Relaxed surfaces of CdS2C6N4H4 (C2/m)

Miller indices refer to the conventional cell with roughly a = 11.5 Å, b = 7.6 Å, c = 5.8 Å, beta = 115.1°. A slab's termination, or an adsorbate's site, needn't be the most stable one. Unless it was free, the lattice is the bulk crystal's, which may come from another functional.

A (100) slab (12 C, 2 Cd, 8 H, 8 N and 4 S atoms), relaxed in r2SCAN+rVV10:
34
Lattice="5.8518 0 0 0 7.5668 0 0 0 24.3394" pbc="T T F"
S 1.4 0 7.194
C 2.898 0 7.829
N 3.986 0 8.267
H 4.197 2.517 8.28
H 4.197 5.05 8.28
C 4.93 3.09 8.835
C 4.93 4.477 8.835
Cd 0.022 0 9.511
N 5.844 2.401 9.522
N 5.844 5.166 9.522
C 0.903 3.089 10.208
C 0.903 4.478 10.208
H 1.637 2.521 10.768
H 1.637 5.046 10.768
N 1.851 0 10.869
C 2.955 0 11.272
S 4.467 0 11.869
S 3.64 3.783 12.47
C 5.151 3.783 13.067
N 0.403 3.783 13.47
H 0.617 1.262 13.572
H 0.617 6.305 13.572
C 1.352 0.694 14.132
C 1.352 6.872 14.132
N 2.262 1.383 14.818
Cd 2.233 3.783 14.828
N 2.262 6.184 14.818
C 3.176 0.693 15.504
C 3.176 6.874 15.504
H 3.909 1.267 16.06
N 4.12 3.783 16.072
H 3.909 6.3 16.06
C 5.208 3.783 16.51
S 0.854 3.783 17.145

A (401) slab (36 C, 6 Cd, 24 H, 24 N and 12 S atoms), relaxed in r2SCAN+rVV10:
102
Lattice="7.5668 0 0 -3.7834 14.9254 0 0 0 25.9529" pbc="T T F"
S 0 3.253 7.139
C 0 4.871 7.299
N 0 6.044 7.369
H -2.518 10.1 7.725
H 2.518 10.1 7.725
C 3.089 9.185 7.832
C 4.478 9.185 7.832
N 2.401 8.051 7.98
N 5.166 8.051 7.98
N 0 10.193 7.971
C 3.09 6.918 8.117
C 4.477 6.918 8.117
C 0 11.365 8.147
H 2.521 6.003 8.233
H 5.046 6.003 8.233
Cd 0 8.06 8.263
S 0 12.951 8.367
H 2.52 0.697 8.679
H 5.047 0.697 8.679
N 0 0.306 9.133
S 3.783 12.431 9.1
C 3.783 14.058 9.136
C 3.089 1.483 9.163
C 4.478 1.483 9.163
Cd 0 2.482 9.741
N 2.401 2.457 9.762
N 5.166 2.457 9.762
C 3.089 3.422 10.373
C 4.477 3.422 10.373
N 0 4.689 10.454
C 0 5.853 10.585
S 0 7.471 10.811
H 2.523 4.201 10.871
H 5.044 4.201 10.871
H -1.266 10.007 11.142
H 1.266 10.007 11.142
N 3.783 9.673 11.289
C 3.783 8.505 11.415
C -0.694 10.889 11.406
C 0.694 10.889 11.406
S 3.783 6.881 11.552
Cd 3.783 11.944 11.712
N -1.385 11.979 11.739
N 1.385 11.979 11.739
C -0.694 13.075 12.053
C 0.694 13.075 12.053
H -1.26 13.962 12.313
H 1.26 13.962 12.313
C 0 0.402 12.381
S 0 2.029 12.425
N 3.783 14.153 12.383
S 3.783 1.457 13.528
C 3.783 3.085 13.572
N 3.783 4.259 13.569
H 1.26 4.45 13.64
H 6.306 4.45 13.64
C -0.694 5.337 13.9
C 0.694 5.337 13.9
N -1.385 6.433 14.214
N 1.385 6.433 14.214
Cd 3.783 6.468 14.241
S 3.783 11.531 14.401
C -0.694 7.522 14.547
C 0.694 7.522 14.547
C 3.783 9.907 14.538
N 3.783 8.739 14.664
H -1.266 8.405 14.81
H 1.266 8.405 14.81
S 0 10.94 15.142
H -2.523 14.211 15.082
H 2.523 14.211 15.082
C 0 12.559 15.367
N 0 13.723 15.499
C 0.694 0.064 15.58
C 6.873 0.064 15.58
N 1.383 1.029 16.191
Cd 3.783 1.004 16.212
N 6.184 1.029 16.191
C 0.695 2.003 16.79
C 6.872 2.003 16.79
N 3.783 3.181 16.82
C 3.783 4.354 16.817
S 3.783 5.981 16.853
H 1.263 2.789 17.274
H 6.304 2.789 17.274
S 0 5.461 17.586
Cd 0 10.352 17.69
H -2.521 12.409 17.72
H 2.521 12.409 17.72
C 0 7.047 17.806
C 3.09 11.494 17.836
C 4.477 11.494 17.836
N 0 8.219 17.982
N -2.401 10.361 17.973
N 2.401 10.361 17.973
C 3.089 9.227 18.121
C 4.478 9.227 18.121
H 2.518 8.312 18.228
H 5.049 8.312 18.228
N 0 12.368 18.584
C 0 13.54 18.654
S 3.783 0.233 18.814

A (310) slab (24 C, 4 Cd, 16 H, 16 N and 8 S atoms), relaxed in r2SCAN+rVV10 with the first 32 atoms held:
68
Lattice="5.8518 0 0 2.2543 12.5209 0 0 0 29.2262" pbc="T T F"
C 3.214 8.723 11.757
Cd 2.254 5.662 12.503
H 3.987 8.422 12.452
H 6.373 2.901 12.554
C 1.295 2.601 13.249
N 2.254 3.486 13.516
H 0.521 0.618 13.617
S 5.899 10.337 13.58
N 4.111 6.217 13.695
C 1.295 1.344 13.834
C 5.207 6.393 14.073
C 7.407 10.592 14.127
C 3.214 3.121 14.366
N 2.652 10.768 14.506
H 3.987 3.846 14.583
S 6.716 6.648 14.621
N 2.254 0.978 14.684
C 3.214 1.864 14.951
H 3.987 1.563 15.646
H 2.775 8.563 15.749
Cd 4.509 11.324 15.698
C 3.549 8.262 16.444
N 4.509 9.148 16.711
S 5.899 3.478 16.775
H 2.775 6.28 16.812
N 6.365 11.879 16.889
C 3.549 7.005 17.029
C 1.556 3.733 17.322
C 7.461 12.055 17.268
C 5.468 8.783 17.561
N 2.652 3.909 17.701
S 3.118 12.31 17.816
S 1.37 0.079 7.259
C 5.102 12.291 7.887
N 6.17 12.042 8.302
H 6.383 9.779 9.345
Cd 5.829 0.001 9.438
C 7.149 9.465 10.045
S 3.643 4.909 10.307
N 2.271 10.34 10.306
H 6.348 7.495 10.452
N 1.827 0.488 10.726
C 7.132 8.218 10.651
C 2.935 0.802 10.944
C 5.141 5.024 10.934
C 3.229 9.974 11.158
S 4.465 1.242 11.306
N 6.228 5.102 11.37
H 4.006 10.699 11.372
N 2.236 7.853 11.506
H 6.242 9.512 17.774
N 4.508 6.64 17.879
C 5.469 7.526 18.147
H 6.24 7.218 18.844
Cd 4.489 4.459 18.922
H 2.828 1.681 18.975
C 3.616 1.397 19.665
N 4.557 2.307 19.921
N 6.371 5.059 20.022
H 5.145 11.927 20.041
C 3.66 0.141 20.257
C 1.607 5.234 20.425
C 5.534 1.963 20.762
H 6.291 2.711 20.967
S 3.106 5.492 21.003
N 6.884 12.305 21.096
C 5.562 0.702 21.343
H 0.508 0.428 22.026

A (201) slab (24 C, 4 Cd, 16 H, 16 N and 8 S atoms), relaxed in r2SCAN+rVV10:
68
Lattice="7.5668 0 0 -3.7834 9.6776 0 0 0 24.9305" pbc="T T F"
S 3.783 9.632 7.196
C 3.783 8.036 7.343
N 3.783 6.856 7.443
N 3.783 2.609 7.606
H -1.264 6.761 7.59
H 1.264 6.761 7.59
C -0.694 5.841 7.663
C 0.694 5.841 7.663
C 3.783 1.454 7.824
C -0.694 3.562 7.835
C 0.694 3.562 7.835
N -1.384 4.703 7.753
N 1.384 4.703 7.753
H 1.259 2.639 7.896
H 6.308 2.639 7.896
Cd 3.783 4.774 8.024
S 0 9.53 8.083
H -2.52 7.5 10.478
H 2.52 7.5 10.478
S 3.783 4.925 10.644
C -3.089 8.415 10.596
C 3.089 8.415 10.596
N 0 7.247 10.744
N -2.398 9.544 10.75
N 2.398 9.544 10.75
C 3.783 3.303 10.821
Cd 0 9.525 10.763
C 0.694 0.998 10.878
C 6.873 0.998 10.878
H 1.258 1.916 10.998
H 6.309 1.916 10.998
N 3.783 2.141 10.968
C 0 6.114 11.05
S 0 4.534 11.441
S 0 9.669 13.489
H 2.525 2.609 13.932
H 5.041 2.609 13.932
C 0 8.089 13.88
N 0 2.385 13.962
C 0 1.223 14.11
C 3.09 3.527 14.052
C 4.477 3.527 14.052
Cd 0 4.678 14.168
N 2.398 4.66 14.181
N 5.169 4.66 14.181
N 0 6.956 14.186
C 3.089 5.788 14.335
C 4.477 5.788 14.335
S 3.783 9.278 14.287
H -2.52 6.703 14.452
H 2.52 6.703 14.452
S 0 4.673 16.847
Cd 3.783 9.429 16.906
H 2.525 1.886 17.034
H 5.042 1.886 17.034
C 3.09 0.963 17.095
C 4.477 0.963 17.095
C 0 3.071 17.107
N -1.384 9.5 17.178
N 1.384 9.5 17.178
N 0 1.916 17.325
H -1.264 7.442 17.341
H 1.264 7.442 17.341
C -0.694 8.362 17.268
C 0.694 8.362 17.268
N 3.783 7.347 17.487
C 3.783 6.167 17.587
S 3.783 4.571 17.734

A (110) slab (12 C, 2 Cd, 8 H, 8 N and 4 S atoms), relaxed in r2SCAN+rVV10 with the first 12 atoms held:
34
Lattice="5.8518 0 0 2.2543 6.501 0 0 0 26.6451" pbc="T T F"
N 6.249 5.432 11.177
Cd 0 0 11.942
N 1.857 1.069 12.707
C 2.953 1.409 12.95
S 4.461 1.9 13.302
H 6.373 4.122 13.343
N 2.254 5.104 13.894
C 7.147 4.202 14.096
H 3.987 5.942 14.646
C 3.214 5.204 14.813
C 1.295 3.395 15.224
H 6.373 2.656 15.391
H 4.082 1.933 7.178
N 5.796 2.964 7.702
C 4.858 2.046 7.928
H 1.655 3.834 8.475
C 6.735 3.088 8.637
C 4.854 1.256 9.069
H 4.092 0.506 9.248
C 0.893 2.308 9.787
N 5.803 1.388 9.998
H 1.656 2.42 10.55
S 3.647 4.65 10.5
C 5.154 5.109 10.906
C 3.226 4.387 15.934
N 2.267 3.483 16.133
H 4.006 4.452 16.683
N 0.502 0.951 17.148
C 5.252 0.555 17.206
S 5.985 6.456 17.244
Cd 2.34 2.074 17.999
N 4.264 3.097 18.667
C 5.327 3.111 19.16
S 6.798 3.181 19.87

A (100) slab (18 C, 3 Cd, 12 H, 12 N and 6 S atoms), relaxed in r2SCAN+rVV10 with the first 21 atoms held:
51
Lattice="5.8518 0 0 0 7.5668 0 0 0 29.626" pbc="T T F"
C 2.953 0 11.259
S 4.461 0 11.863
S 3.645 3.783 12.477
C 5.153 3.783 13.08
N 0.398 3.783 13.498
H 0.521 1.259 13.694
H 0.521 6.308 13.694
C 1.295 0.693 14.197
C 1.295 6.873 14.197
N 2.254 1.383 14.813
Cd 2.254 3.783 14.813
N 2.254 6.183 14.813
C 3.214 0.693 15.429
C 3.214 6.873 15.429
H 3.987 1.259 15.932
H 3.987 6.308 15.932
N 4.111 3.783 16.128
C 5.207 3.783 16.546
S 0.864 3.783 17.149
S 0.047 0 17.763
C 1.556 0 18.367
S 1.396 0 7.187
C 2.895 0 7.821
H 4.23 2.516 8.232
H 4.23 5.051 8.232
N 3.985 0 8.254
C 4.947 3.09 8.807
C 4.947 4.477 8.807
Cd 0.018 0 9.506
N 5.842 2.401 9.518
N 5.842 5.166 9.518
C 0.883 3.089 10.229
C 0.883 4.478 10.229
H 1.602 2.52 10.807
H 1.602 5.047 10.807
N 1.851 0 10.853
N 2.658 0 18.773
H 2.906 2.52 18.819
H 2.906 5.047 18.819
C 3.626 3.089 19.397
C 3.626 4.478 19.397
Cd 4.491 0 20.12
N 4.518 2.401 20.108
N 4.518 5.166 20.108
C 5.413 3.09 20.819
C 5.413 4.477 20.819
N 0.524 0 21.372
H 0.278 2.516 21.394
H 0.278 5.051 21.394
C 1.614 0 21.805
S 3.113 0 22.439
